Relaxed point defects in AlGeSe (R-3m)

Each is one defect in a periodic cell, named by the atoms that it adds and removes. Nearby atoms may have rearranged, and its site needn't be the most stable one. Unless it was free, the lattice is the bulk crystal's, which may come from another functional.

One interstitial Al atom (Al17Ge16Se16, charge -3), loosely relaxed in r2SCAN+rVV10:
49
Lattice="1.9295 -10.0258 0 -9.6473 -3.3419 0 0 -4.4559 -11.2652" pbc="T T T"
Ge -3.895 -13.332 -10.866
Ge -5.813 -10.06 -10.895
Ge -5.801 -16.708 -10.783
Ge -7.664 -13.375 -10.842
Ge 0.02 -13.379 -10.844
Ge -1.924 -10.024 -10.82
Ge -3.858 -6.684 -10.812
Ge 0.019 -6.686 -10.633
Al -4.475 -13.012 -8.507
Al -5.887 -10.626 -8.507
Al -0.036 -13.356 -8.407
Al -7.207 -13.074 -8.445
Al -1.884 -9.996 -8.376
Al -3.955 -6.707 -8.368
Al -7.708 -6.739 -8.329
Al -0.054 -6.663 -8.222
Se 0.081 -11.1 -7.458
Se -3.952 -4.403 -7.489
Se -5.812 -7.945 -7.449
Se -1.998 -7.796 -7.273
Se -0.048 -4.415 -7.266
Se -5.787 -14.631 -7.158
Se -3.772 -11.03 -7.198
Se -7.866 -11.095 -7.097
Al -1.931 -12.255 -5.634
Se -7.566 -6.734 -4.176
Se -7.715 -13.225 -4.115
Se -2.011 -3.456 -4.075
Se -5.737 -10.071 -4.008
Se -3.79 -6.691 -4
Se -3.93 -13.408 -3.82
Se -1.837 -10.08 -3.783
Se 0.029 -6.543 -3.825
Al -5.733 -7.824 -3.049
Al -3.82 -11.155 -2.865
Al -7.723 -11.091 -2.944
Al -1.831 -7.776 -2.905
Al -3.9 -4.49 -2.897
Al 0.622 -11.504 -2.765
Al -8.229 -4.759 -2.826
Al 0.102 -3.867 -2.766
Ge -5.804 -7.798 -0.637
Ge -7.702 -11.146 -0.49
Ge -1.927 -7.801 -0.461
Ge -3.86 -4.461 -0.453
Ge -3.875 -11.132 -0.428
Ge -7.769 -4.454 -0.43
Ge 0.028 -4.424 -0.377
Ge -1.889 -1.154 -0.407

One interstitial Al atom (Al17Ge16Se16, charge +2, atomic moments summing to 0.5 μB), loosely relaxed in r2SCAN+rVV10:
49
Lattice="1.9295 -10.0258 0 -9.6473 -3.3419 0 0 -4.4559 -11.2652" pbc="T T T"
Ge -7.881 -13.285 -10.867
Ge -3.716 -13.312 -10.851
Ge -5.758 -16.846 -10.841
Ge -0.006 -13.387 -10.787
Ge -5.771 -10.021 -10.799
Ge -1.95 -10.002 -10.821
Ge -3.826 -6.709 -10.789
Ge -0.024 -6.665 -10.815
Al -5.808 -14.454 -10.155
Al -5.776 -10.064 -8.352
Al -1.914 -10.044 -8.365
Al -0.003 -6.727 -8.36
Al -7.771 -13.363 -8.336
Al -3.785 -13.373 -8.325
Al 0.007 -13.399 -8.339
Al -7.693 -6.796 -8.318
Al -3.835 -6.725 -8.341
Se -5.769 -14.539 -7.255
Se -7.704 -11.166 -7.292
Se -3.839 -11.165 -7.298
Se 0.004 -11.175 -7.286
Se -5.753 -7.853 -7.275
Se -1.908 -7.841 -7.283
Se -3.834 -4.501 -7.275
Se 0.007 -4.504 -7.295
Se -7.737 -13.334 -3.997
Se -3.871 -13.33 -4.005
Se -5.793 -10.006 -4.001
Se -1.942 -10 -4.008
Se -7.716 -6.657 -4.042
Se -3.873 -6.654 -4.002
Se 0.006 -6.656 -4.037
Se -1.965 -3.296 -4.044
Al -7.72 -11.107 -2.961
Al -3.862 -11.11 -2.954
Al -5.799 -7.781 -2.972
Al -1.927 -7.77 -3.002
Al -7.724 -4.434 -2.995
Al -3.864 -4.426 -2.952
Al -0.024 -4.416 -3.035
Al -0.014 -11.118 -2.944
Ge -1.808 -7.712 -0.551
Ge -0.137 -4.363 -0.585
Ge -7.75 -11.161 -0.491
Ge -3.798 -11.165 -0.487
Ge -5.797 -7.766 -0.502
Ge -7.722 -4.586 -0.544
Ge -3.875 -4.449 -0.498
Ge -1.947 -1.103 -0.488

One interstitial Al atom (Al17Ge16Se16, charge -2, atomic moments summing to 0.5 μB), loosely relaxed in r2SCAN+rVV10:
49
Lattice="1.9295 -10.0258 0 -9.6473 -3.3419 0 0 -4.4559 -11.2652" pbc="T T T"
Ge 0.011 -13.37 -10.856
Ge -3.89 -13.331 -10.884
Ge -5.795 -10.067 -10.866
Ge -5.799 -16.709 -10.787
Ge -7.694 -13.372 -10.843
Ge -1.922 -10.039 -10.839
Ge -3.857 -6.678 -10.765
Ge 0.027 -6.688 -10.654
Al -7.114 -13.003 -8.477
Al -4.46 -13.003 -8.521
Al -0.055 -13.38 -8.413
Al -5.883 -10.516 -8.44
Al -1.895 -10.022 -8.383
Al -7.723 -6.74 -8.331
Al -3.955 -6.723 -8.312
Al -0.046 -6.687 -8.235
Se -5.827 -7.968 -7.408
Se -3.96 -4.386 -7.446
Se -0.056 -11.197 -7.312
Se -1.989 -7.822 -7.268
Se -0.061 -4.433 -7.283
Se -5.792 -14.626 -7.167
Se -7.863 -11.111 -7.078
Se -3.743 -11.065 -7.147
Al -1.928 -12.257 -5.637
Se -7.569 -6.717 -4.192
Se -7.709 -13.227 -4.106
Se -2.04 -3.423 -4.126
Se -3.796 -13.314 -3.964
Se -5.722 -10.054 -3.99
Se -3.796 -6.664 -4.004
Se 0.042 -6.518 -3.864
Se -1.822 -10.101 -3.827
Al -5.738 -7.801 -3.038
Al -1.83 -7.764 -2.961
Al -7.708 -11.089 -2.942
Al -3.797 -11.132 -2.859
Al -3.889 -4.464 -2.889
Al 0.6 -11.508 -2.754
Al -8.325 -4.829 -2.791
Al 0.097 -3.975 -2.833
Ge -5.816 -7.796 -0.619
Ge -7.702 -11.143 -0.486
Ge -1.928 -7.809 -0.507
Ge -3.865 -11.14 -0.417
Ge -7.739 -4.456 -0.428
Ge -3.861 -4.448 -0.432
Ge 0.01 -4.418 -0.405
Ge -1.898 -1.154 -0.391

One interstitial Ge atom (Al16Ge17Se16, charge +2), loosely relaxed in r2SCAN+rVV10:
49
Lattice="1.9295 -10.0258 0 -9.6473 -3.3419 0 0 -4.4559 -11.2652" pbc="T T T"
Ge -5.742 -16.691 -10.781
Ge -3.851 -13.421 -10.769
Ge -0.103 -13.356 -10.787
Ge -2.019 -10.069 -10.77
Ge -5.849 -9.935 -10.78
Ge -3.881 -6.668 -10.783
Ge -0.006 -6.59 -10.771
Ge -7.743 -13.354 -10.488
Al -3.882 -13.367 -8.31
Al -0.047 -13.37 -8.328
Al -5.829 -10.012 -8.321
Al -1.975 -10.018 -8.318
Al -7.742 -6.695 -8.321
Al -3.9 -6.67 -8.334
Al -0.049 -6.668 -8.318
Al -7.75 -13.364 -8.016
Se -3.903 -11.138 -7.277
Se -5.81 -7.797 -7.259
Se -1.964 -7.797 -7.284
Se -3.886 -4.456 -7.255
Se -0.034 -4.44 -7.279
Se -5.786 -14.512 -7.209
Se -0.072 -11.162 -7.222
Se -7.761 -11.09 -7.213
Se -7.775 -13.346 -3.991
Se -3.887 -13.328 -3.991
Se -5.78 -10.011 -4.025
Se -1.964 -9.987 -3.991
Se -0.088 -6.663 -4.005
Se -7.762 -6.597 -4.014
Se -3.893 -6.619 -4.001
Se -2.002 -3.288 -3.967
Al -7.75 -11.135 -2.986
Al -5.789 -7.745 -2.983
Al -0.084 -4.392 -2.964
Al -3.872 -11.113 -2.94
Al -0.054 -11.095 -2.897
Al -1.991 -7.775 -2.939
Al -7.743 -4.395 -2.946
Al -3.91 -4.417 -2.896
Ge -7.76 -8.861 -1.619
Ge -3.856 -11.14 -0.492
Ge -1.997 -7.79 -0.489
Ge -7.759 -4.404 -0.496
Ge -7.746 -11.218 -0.404
Ge -5.727 -7.726 -0.39
Ge -3.893 -4.426 -0.445
Ge -0.13 -4.382 -0.351
Ge -1.967 -1.095 -0.444

One interstitial Ge atom (Al16Ge17Se16, charge -2), relaxed in r2SCAN+rVV10:
49
Lattice="1.9295 -10.0258 0 -9.6473 -3.3419 0 0 -4.4559 -11.2652" pbc="T T T"
Ge -1.868 -10.01 -10.992
Ge 0.013 -6.831 -10.973
Ge -7.767 -13.353 -10.933
Ge -3.833 -13.379 -10.88
Ge -5.68 -16.708 -10.815
Ge -3.845 -6.676 -10.817
Ge -0.055 -13.282 -10.692
Ge -5.825 -10.057 -10.724
Al -7.703 -13.417 -8.465
Al -1.844 -10.031 -8.524
Al 0.09 -6.906 -8.515
Al -3.825 -13.41 -8.445
Al -7.501 -6.683 -8.375
Al -3.783 -6.693 -8.373
Al -5.791 -10.063 -8.301
Al 0.065 -13.381 -8.243
Ge 0.201 -4.608 -7.874
Se -5.742 -14.472 -7.378
Se -3.763 -11.169 -7.43
Se -1.87 -7.876 -7.377
Se -7.651 -11.282 -7.282
Se 0.018 -11.08 -7.33
Se -3.899 -4.48 -7.324
Se -5.629 -7.842 -7.25
Se -0.82 -4.209 -5.763
Se -3.952 -13.335 -4.013
Se -1.963 -9.958 -4.046
Se 0.09 -6.89 -3.979
Se -7.567 -6.614 -4.014
Se -3.84 -6.594 -4.005
Se -7.738 -13.422 -3.926
Se -5.807 -10.003 -3.914
Se -2.24 -3.139 -3.453
Al -0.039 -4.459 -3.408
Al -3.83 -11.116 -2.969
Al -1.932 -7.762 -2.97
Al -5.727 -7.743 -2.895
Al -7.727 -4.467 -2.875
Al -7.69 -11.229 -2.804
Al -4.081 -4.446 -2.787
Al -0.098 -10.92 -2.734
Ge 0.014 -4.503 -0.859
Ge -1.928 -7.804 -0.552
Ge -3.807 -11.138 -0.544
Ge -5.779 -7.791 -0.452
Ge -7.695 -11.194 -0.37
Ge -7.709 -4.465 -0.436
Ge -3.929 -4.479 -0.374
Ge -1.906 -1.025 -0.322

One interstitial Ge atom (Al16Ge17Se16, charge -4), loosely relaxed in r2SCAN+rVV10:
49
Lattice="1.9295 -10.0258 0 -9.6473 -3.3419 0 0 -4.4559 -11.2652" pbc="T T T"
Ge -5.864 -9.981 -11.075
Ge -7.593 -13.295 -10.914
Ge -3.874 -6.837 -10.93
Ge -5.827 -16.683 -10.819
Ge -0.061 -6.659 -10.787
Ge -3.785 -13.358 -10.652
Ge -0.047 -13.358 -10.63
Ge -1.913 -10.086 -10.625
Al -6.139 -9.821 -8.656
Al -7.284 -13.129 -8.504
Al -3.866 -7.251 -8.501
Al -7.839 -6.56 -8.355
Al -0.172 -6.658 -8.332
Al -3.459 -13.279 -8.123
Al -0.269 -13.255 -8.088
Al -1.829 -10.423 -8.097
Se -4.314 -10.849 -7.729
Se 0.576 -10.916 -7.608
Se -3.78 -5.124 -7.611
Se -7.813 -11 -7.41
Se -5.998 -7.798 -7.386
Se -5.564 -14.393 -7.342
Se -1.885 -8.048 -7.313
Se -0.073 -4.419 -7.32
Ge -1.932 -12.282 -6.448
Se -3.806 -6.713 -4.154
Se -7.799 -13.292 -4.051
Se -3.862 -13.372 -3.954
Se -5.807 -10.058 -3.979
Se -1.956 -9.989 -3.971
Se -1.875 -3.305 -4.016
Se -7.712 -6.676 -3.916
Se -0.008 -6.627 -3.936
Al -5.686 -7.793 -2.982
Al -3.799 -4.517 -3.018
Al -7.807 -4.396 -2.963
Al -7.755 -11.121 -2.851
Al -3.855 -11.131 -2.863
Al -0.019 -11.115 -2.888
Al -1.94 -7.77 -2.864
Al -0.021 -4.407 -2.794
Ge -5.64 -7.809 -0.561
Ge -3.777 -4.582 -0.59
Ge -7.854 -4.397 -0.559
Ge -7.793 -11.129 -0.398
Ge -3.862 -11.116 -0.409
Ge -1.914 -7.791 -0.429
Ge -1.985 -1.07 -0.425
Ge -0.024 -4.465 -0.35

One interstitial Ge atom (Al16Ge17Se16, charge +1, atomic moments summing to 0.4 μB), loosely relaxed in r2SCAN+rVV10:
49
Lattice="1.9295 -10.0258 0 -9.6473 -3.3419 0 0 -4.4559 -11.2652" pbc="T T T"
Ge -5.751 -16.691 -10.783
Ge -3.864 -13.416 -10.78
Ge -0.098 -13.359 -10.776
Ge -1.984 -10.058 -10.771
Ge -5.833 -9.942 -10.771
Ge -3.872 -6.678 -10.802
Ge 0.003 -6.62 -10.768
Ge -7.742 -13.349 -10.45
Al -3.904 -13.378 -8.32
Al -0.057 -13.38 -8.312
Al -5.817 -10.011 -8.31
Al -1.941 -10.04 -8.317
Al -7.753 -6.688 -8.321
Al -3.894 -6.693 -8.349
Al -0.017 -6.697 -8.315
Al -7.774 -13.368 -8.019
Se -3.895 -11.148 -7.277
Se -5.814 -7.789 -7.255
Se -1.948 -7.811 -7.284
Se -3.903 -4.481 -7.264
Se -0.041 -4.455 -7.28
Se -5.792 -14.519 -7.185
Se -0.076 -11.191 -7.163
Se -7.732 -11.096 -7.176
Se -2.031 -3.255 -4.064
Se -7.781 -13.331 -3.982
Se -3.904 -13.325 -3.983
Se -5.775 -9.998 -4.021
Se -1.97 -9.969 -3.98
Se -7.781 -6.6 -4.017
Se -3.881 -6.604 -4.032
Se -0.096 -6.639 -4.009
Al -7.766 -11.111 -2.969
Al -5.786 -7.71 -2.972
Al -3.879 -11.102 -2.942
Al -0.056 -11.106 -2.906
Al -1.99 -7.749 -2.937
Al -7.755 -4.409 -2.937
Al -3.891 -4.404 -2.919
Al -0.137 -4.361 -2.949
Ge -7.734 -8.871 -1.604
Ge -3.858 -11.142 -0.492
Ge -1.993 -7.786 -0.482
Ge -7.751 -4.415 -0.484
Ge -3.877 -4.441 -0.457
Ge -7.75 -11.203 -0.398
Ge -5.732 -7.723 -0.407
Ge -0.136 -4.375 -0.418
Ge -1.95 -1.098 -0.445

One interstitial Ge atom (Al16Ge17Se16, charge -3, atomic moments summing to 0.3 μB), loosely relaxed in r2SCAN+rVV10:
49
Lattice="1.9295 -10.0258 0 -9.6473 -3.3419 0 0 -4.4559 -11.2652" pbc="T T T"
Ge -7.59 -13.305 -10.926
Ge -5.847 -10.055 -10.889
Ge -3.896 -6.736 -10.874
Ge -5.856 -16.718 -10.775
Ge -0.06 -13.424 -10.754
Ge -0.069 -6.702 -10.835
Ge -3.851 -13.313 -10.702
Ge -1.998 -10.079 -10.697
Al -7.109 -13.119 -8.475
Se 0.503 -10.924 -8.535
Al -6.017 -10.138 -8.433
Al -3.945 -6.918 -8.428
Al -0.13 -6.733 -8.379
Al -3.2 -13.039 -8.278
Al -7.831 -6.624 -8.317
Al -0.22 -13.429 -8.249
Al -2.075 -10.32 -8.211
Se -5.918 -7.924 -7.414
Se -1.992 -7.948 -7.368
Se -5.552 -14.49 -7.284
Se -0.08 -4.503 -7.33
Se -7.872 -11.093 -7.237
Se -4.236 -11.082 -7.17
Se -3.897 -4.881 -7.235
Ge -0.891 -11.733 -6.593
Se -3.864 -6.67 -4.116
Se -7.792 -13.364 -4.039
Se -5.859 -10.037 -3.968
Se -7.788 -6.67 -3.965
Se -0.039 -6.683 -3.983
Se -1.944 -3.376 -3.965
Se -3.9 -13.328 -3.925
Se -2.04 -9.979 -3.895
Al -0.059 -11.147 -2.969
Al -5.78 -7.767 -3.024
Al -7.776 -11.154 -2.867
Al -1.99 -7.732 -2.882
Al -3.873 -4.508 -2.923
Al -7.785 -4.43 -2.924
Al -3.938 -11.098 -2.806
Al -0.058 -4.504 -2.815
Ge -5.689 -7.773 -0.622
Ge -1.944 -7.799 -0.458
Ge -3.876 -4.514 -0.493
Ge -7.79 -4.45 -0.476
Ge -1.985 -1.124 -0.521
Ge -7.786 -11.146 -0.421
Ge -3.922 -11.102 -0.359
Ge -0.049 -4.515 -0.371

One interstitial Se atom (Al16Ge16Se17, charge +2), relaxed in r2SCAN+rVV10:
49
Lattice="1.9295 -10.0258 0 -9.6473 -3.3419 0 0 -4.4559 -11.2652" pbc="T T T"
Ge -5.801 -16.952 -10.768
Ge -7.928 -13.252 -10.781
Ge -3.66 -13.235 -10.783
Ge -1.915 -10.023 -10.82
Ge 0.007 -6.694 -10.815
Ge -0.132 -13.446 -10.675
Ge -5.789 -9.884 -10.686
Ge -3.747 -6.756 -10.647
Al -7.761 -13.373 -8.324
Al -3.81 -13.373 -8.319
Al -1.911 -10.058 -8.347
Al -7.708 -6.769 -8.301
Al 0.011 -6.729 -8.344
Al -0.035 -13.405 -8.231
Al -5.791 -10.03 -8.243
Al -3.845 -6.721 -8.203
Se -5.788 -14.511 -7.388
Se -3.838 -11.152 -7.268
Se -1.886 -7.857 -7.254
Se -0.012 -4.514 -7.271
Se -7.713 -11.166 -7.247
Se -0.004 -11.17 -7.244
Se -5.781 -7.825 -7.176
Se -3.877 -4.493 -7.18
Se -7.721 -6.663 -4.093
Se 0.02 -6.647 -4.091
Se -7.738 -13.358 -4.007
Se -3.86 -13.345 -4.032
Se -1.923 -9.997 -4.034
Se -3.846 -6.63 -3.994
Se -1.971 -3.285 -4.017
Se -5.786 -9.998 -3.885
Al -0.013 -4.421 -3.063
Al -7.763 -11.137 -2.957
Al -3.811 -11.138 -2.958
Al -1.891 -7.763 -3.041
Al -5.796 -7.718 -2.961
Al -7.713 -4.454 -3.037
Al -0.018 -11.109 -2.927
Al -3.869 -4.412 -2.928
Ge -1.792 -7.718 -0.596
Ge -7.718 -4.604 -0.595
Ge -0.109 -4.387 -0.618
Ge -7.92 -11.258 -0.494
Ge -3.635 -11.256 -0.501
Ge -5.788 -7.573 -0.495
Ge -3.868 -4.445 -0.458
Ge -1.947 -1.114 -0.454
Se -5.776 -10.046 0

One interstitial Se atom (Al16Ge16Se17, charge -2), relaxed in r2SCAN+rVV10:
49
Lattice="1.9295 -10.0258 0 -9.6473 -3.3419 0 0 -4.4559 -11.2652" pbc="T T T"
Ge -5.866 -9.985 -11.034
Ge -7.595 -13.29 -10.932
Ge -3.873 -6.819 -10.947
Ge -5.828 -16.691 -10.798
Ge -0.052 -6.666 -10.791
Ge -3.789 -13.351 -10.68
Ge -0.041 -13.347 -10.658
Ge -1.915 -10.103 -10.681
Al -6.12 -9.862 -8.619
Al -7.309 -13.132 -8.523
Al -3.873 -7.16 -8.535
Al -0.144 -6.693 -8.338
Al -7.79 -6.58 -8.34
Al -3.566 -13.299 -8.162
Al -1.844 -10.327 -8.174
Al -0.157 -13.294 -8.14
Se -4.304 -10.904 -7.654
Se 0.548 -10.921 -7.633
Se -3.788 -5.061 -7.604
Se -7.803 -11.022 -7.36
Se -5.938 -7.818 -7.371
Se -5.605 -14.392 -7.296
Se -1.933 -8.026 -7.31
Se -0.054 -4.437 -7.297
Se -1.88 -12.284 -6.684
Se -3.811 -6.7 -4.149
Se -7.786 -13.308 -4.037
Se -5.813 -10.043 -3.964
Se -3.869 -13.36 -3.898
Se -1.965 -10.001 -3.935
Se -7.728 -6.674 -3.916
Se -0.004 -6.64 -3.947
Se -1.895 -3.306 -3.93
Al -5.698 -7.779 -2.983
Al -3.821 -4.528 -2.977
Al -7.804 -4.402 -2.951
Al -7.747 -11.13 -2.851
Al -0.016 -11.091 -2.862
Al -1.943 -7.768 -2.898
Al -3.882 -11.117 -2.837
Al -0.011 -4.44 -2.814
Ge -5.646 -7.793 -0.561
Ge -3.797 -4.58 -0.556
Ge -1.914 -7.809 -0.457
Ge -7.838 -4.401 -0.538
Ge -7.777 -11.125 -0.395
Ge -3.875 -11.117 -0.388
Ge -0.022 -4.463 -0.369
Ge -1.973 -1.067 -0.407

One interstitial Se atom (Al16Ge16Se17, charge -4), loosely relaxed in r2SCAN+rVV10:
49
Lattice="1.9295 -10.0258 0 -9.6473 -3.3419 0 0 -4.4559 -11.2652" pbc="T T T"
Ge -5.722 -16.717 -10.913
Ge -3.765 -13.379 -10.925
Ge -0.036 -13.357 -10.933
Ge -5.755 -10.025 -10.893
Ge -1.991 -9.988 -10.774
Ge -3.882 -6.674 -10.826
Ge -0.149 -6.694 -10.763
Ge -7.613 -13.428 -10.724
Al -3.29 -13.1 -8.5
Al -0.513 -13.059 -8.519
Al -1.947 -10.622 -8.413
Al -5.799 -10.026 -8.439
Al -3.808 -6.775 -8.375
Al -7.738 -6.641 -8.449
Al -7.536 -13.422 -8.302
Al -0.162 -6.656 -8.333
Se -0.058 -4.376 -7.511
Se -5.582 -14.481 -7.407
Se -7.744 -11.119 -7.433
Se -5.818 -7.823 -7.394
Se -1.957 -7.917 -7.331
Se -4.039 -11.104 -7.179
Se 0.184 -11.066 -7.222
Se -3.811 -4.656 -7.217
Se -1.96 -12.273 -4.604
Se -7.884 -13.466 -3.961
Se -5.732 -10.048 -3.98
Se 0.198 -6.658 -4.036
Se -3.909 -6.467 -4.045
Se -1.986 -9.434 -3.867
Se -7.648 -6.807 -3.938
Se -4.408 -13.591 -3.682
Se -1.485 -3.61 -3.609
Al -3.67 -11.213 -3.165
Al -0.305 -11.203 -3.134
Al -3.946 -4.189 -3.1
Al -1.904 -7.328 -2.951
Al -7.66 -11.232 -2.941
Al -5.667 -7.79 -2.932
Al -8.099 -4.703 -2.752
Al 0.336 -4.669 -2.674
Ge -3.805 -11.145 -0.648
Ge -1.915 -7.663 -0.58
Ge -3.867 -4.391 -0.597
Ge -2.019 -1.115 -0.618
Ge -7.695 -11.159 -0.49
Ge -5.745 -7.823 -0.48
Ge -7.828 -4.539 -0.356
Ge 0.067 -4.516 -0.263

Al in place of one Ge atom (Al17Ge15Se16, charge -3), loosely relaxed in r2SCAN+rVV10:
48
Lattice="1.9295 -10.0258 0 -9.6473 -3.3419 0 0 -4.4559 -11.2652" pbc="T T T"
Ge -0.007 -13.388 -10.856
Ge -3.845 -6.735 -10.851
Ge -5.785 -16.743 -10.84
Ge -7.716 -13.391 -10.845
Ge -3.848 -13.389 -10.84
Ge -5.783 -10.074 -10.848
Ge -0.009 -6.719 -10.829
Ge -1.941 -10.059 -10.628
Al -7.689 -13.44 -8.419
Al -3.872 -13.401 -8.388
Al 0.015 -13.403 -8.409
Al -5.776 -10.114 -8.406
Al -7.728 -6.723 -8.396
Al -3.842 -6.741 -8.413
Al -0.016 -6.714 -8.408
Al -1.969 -10.093 -8.251
Se -5.786 -7.865 -7.361
Se -5.761 -14.552 -7.271
Se -7.72 -11.203 -7.337
Se 0.028 -11.199 -7.285
Se -1.935 -7.818 -7.263
Se -3.847 -4.503 -7.343
Se 0.011 -4.488 -7.292
Se -3.905 -11.229 -7.196
Se 0.118 -6.797 -4.181
Se -1.962 -3.186 -4.161
Se -4.026 -6.792 -4.148
Se -7.685 -13.395 -3.936
Se -5.773 -10.072 -3.941
Se -7.813 -6.72 -3.891
Se -3.758 -13.436 -3.82
Se -1.95 -9.903 -3.815
Al -0.044 -11.109 -2.951
Al -5.87 -7.806 -2.964
Al -7.715 -11.162 -2.941
Al -3.788 -11.191 -2.915
Al -0.487 -4.738 -2.88
Al -7.646 -4.515 -2.912
Al -1.942 -7.14 -2.831
Al -3.324 -4.784 -2.847
Ge -7.715 -11.161 -0.479
Ge -3.855 -11.166 -0.459
Ge -5.782 -7.844 -0.502
Ge -7.73 -4.491 -0.451
Ge -1.921 -1.139 -0.487
Ge -1.937 -7.758 -0.426
Ge -3.818 -4.533 -0.433
Al -0.06 -4.514 -0.412

Al in place of one Se atom (Al17Ge16Se15, charge -3), loosely relaxed in r2SCAN+rVV10:
48
Lattice="1.9295 -10.0258 0 -9.6473 -3.3419 0 0 -4.4559 -11.2652" pbc="T T T"
Ge -7.758 -13.38 -10.857
Ge -1.926 -10.029 -10.889
Ge -3.879 -13.371 -10.841
Ge -5.813 -10.026 -10.816
Ge -3.861 -6.675 -10.824
Ge -0.019 -6.725 -10.768
Ge -5.83 -16.708 -10.714
Ge 0.002 -13.381 -10.685
Al -7.732 -13.386 -8.39
Al -3.887 -13.424 -8.398
Al -5.799 -10.041 -8.361
Al -1.906 -10.03 -8.434
Al -3.862 -6.716 -8.365
Al -0.013 -6.357 -8.275
Al 0.343 -13.586 -8.209
Al -8.093 -6.903 -8.22
Se -5.798 -14.48 -7.391
Se -7.701 -11.186 -7.39
Se -3.832 -11.174 -7.392
Se -0.026 -11.132 -7.388
Se -1.939 -7.859 -7.402
Se -5.772 -7.829 -7.38
Se -3.896 -4.478 -7.395
Al 0.002 -4.555 -6.534
Se -7.728 -13.372 -3.981
Se -3.892 -13.336 -3.981
Se -5.814 -10.015 -3.958
Se -1.955 -10.03 -3.986
Se -3.848 -6.668 -3.955
Se -0.017 -6.709 -4.03
Se -7.681 -6.623 -3.988
Se -1.991 -3.288 -3.965
Al -0.004 -4.445 -3.04
Al -7.745 -11.163 -2.878
Al -3.883 -11.127 -2.874
Al -0.02 -11.104 -2.866
Al -5.787 -7.771 -2.897
Al -1.904 -7.823 -2.879
Al -7.719 -4.427 -2.851
Al -3.895 -4.431 -2.894
Ge -0.01 -4.442 -0.57
Ge -5.817 -7.796 -0.467
Ge -3.888 -4.452 -0.465
Ge -7.746 -11.174 -0.445
Ge -3.905 -11.164 -0.437
Ge -1.903 -7.84 -0.431
Ge -7.765 -4.438 -0.42
Ge -1.921 -1.09 -0.436

Al in place of one Se atom (Al17Ge16Se15, charge -2, atomic moments summing to 0.3 μB), relaxed in r2SCAN+rVV10:
48
Lattice="1.9295 -10.0258 0 -9.6473 -3.3419 0 0 -4.4559 -11.2652" pbc="T T T"
Ge -3.873 -13.361 -10.864
Ge -1.939 -10.038 -10.87
Ge -7.743 -13.39 -10.839
Ge -5.808 -10.03 -10.817
Ge -3.864 -6.682 -10.824
Ge -5.798 -16.71 -10.73
Ge -0.021 -13.374 -10.73
Ge -0.014 -6.713 -10.731
Al -7.721 -13.419 -8.381
Al -3.889 -13.393 -8.42
Al -5.798 -10.053 -8.361
Al -1.942 -10.041 -8.423
Al -3.84 -6.708 -8.368
Al 0.095 -13.455 -8.232
Al -7.829 -6.772 -8.228
Al -0.003 -6.619 -8.227
Se -3.845 -11.178 -7.364
Se -3.954 -4.48 -7.352
Se -5.763 -14.45 -7.349
Se -7.663 -11.243 -7.332
Se -0.051 -11.095 -7.347
Se -1.969 -7.896 -7.34
Se -5.709 -7.844 -7.336
Al -0.002 -4.512 -6.94
Se -7.735 -13.36 -3.975
Se -3.897 -13.348 -3.971
Se -5.81 -10.015 -3.966
Se -1.943 -10.029 -3.978
Se -3.875 -6.663 -3.99
Se -0.005 -6.673 -4.004
Se -7.73 -6.639 -3.982
Se -1.963 -3.309 -3.967
Al -7.731 -11.148 -2.874
Al -3.875 -11.129 -2.885
Al -0.006 -11.116 -2.862
Al -5.805 -7.775 -2.915
Al -1.932 -7.796 -2.922
Al -7.741 -4.429 -2.851
Al -3.891 -4.441 -2.906
Al -0.012 -4.441 -2.935
Ge -5.822 -7.795 -0.476
Ge -1.918 -7.819 -0.482
Ge -3.884 -4.455 -0.467
Ge -0.011 -4.443 -0.487
Ge -7.735 -11.177 -0.433
Ge -3.889 -11.153 -0.449
Ge -7.762 -4.448 -0.407
Ge -1.919 -1.108 -0.42

Ge in place of one Al atom (Al15Ge17Se16, charge -1), relaxed in r2SCAN+rVV10:
48
Lattice="1.9295 -10.0258 0 -9.6473 -3.3419 0 0 -4.4559 -11.2652" pbc="T T T"
Ge -5.784 -16.701 -10.805
Ge -7.671 -13.396 -10.825
Ge 0 -13.366 -10.811
Ge -3.857 -13.343 -10.818
Ge -5.786 -10.038 -10.818
Ge -3.856 -6.691 -10.823
Ge 0.001 -6.623 -10.83
Ge -1.961 -10.038 -10.671
Al -7.709 -13.387 -8.374
Al -3.87 -13.367 -8.368
Al 0 -13.386 -8.363
Al -5.785 -10.044 -8.372
Al -7.729 -6.693 -8.357
Al -3.864 -6.706 -8.378
Al -0.011 -6.682 -8.379
Al -1.959 -10.055 -8.25
Se -5.78 -14.496 -7.282
Se -7.729 -11.156 -7.314
Se 0.014 -11.162 -7.274
Se -5.788 -7.819 -7.306
Se -1.929 -7.794 -7.278
Se -3.863 -4.477 -7.311
Se -0.001 -4.469 -7.279
Se -3.896 -11.174 -7.223
Se -3.912 -6.703 -4.031
Se 0.028 -6.74 -4.043
Se -1.962 -3.26 -4.045
Se -7.716 -13.362 -3.94
Se -3.859 -13.344 -3.92
Se -5.804 -10.012 -3.939
Se -1.968 -9.988 -3.926
Se -7.753 -6.664 -3.912
Al -5.88 -7.725 -2.965
Al -7.743 -11.129 -2.927
Al -3.872 -11.129 -2.891
Al -0.015 -11.134 -2.938
Al -1.941 -7.7 -2.939
Al -7.693 -4.527 -2.937
Al -3.797 -4.487 -2.95
Ge -1.147 -5.094 -2.36
Ge -7.721 -11.158 -0.473
Ge -5.778 -7.79 -0.505
Ge -1.919 -7.768 -0.455
Ge -3.849 -4.465 -0.462
Ge -7.696 -4.432 -0.475
Ge -1.95 -1.1 -0.482
Ge -3.859 -11.121 -0.439
Ge 0.001 -4.446 -0.291
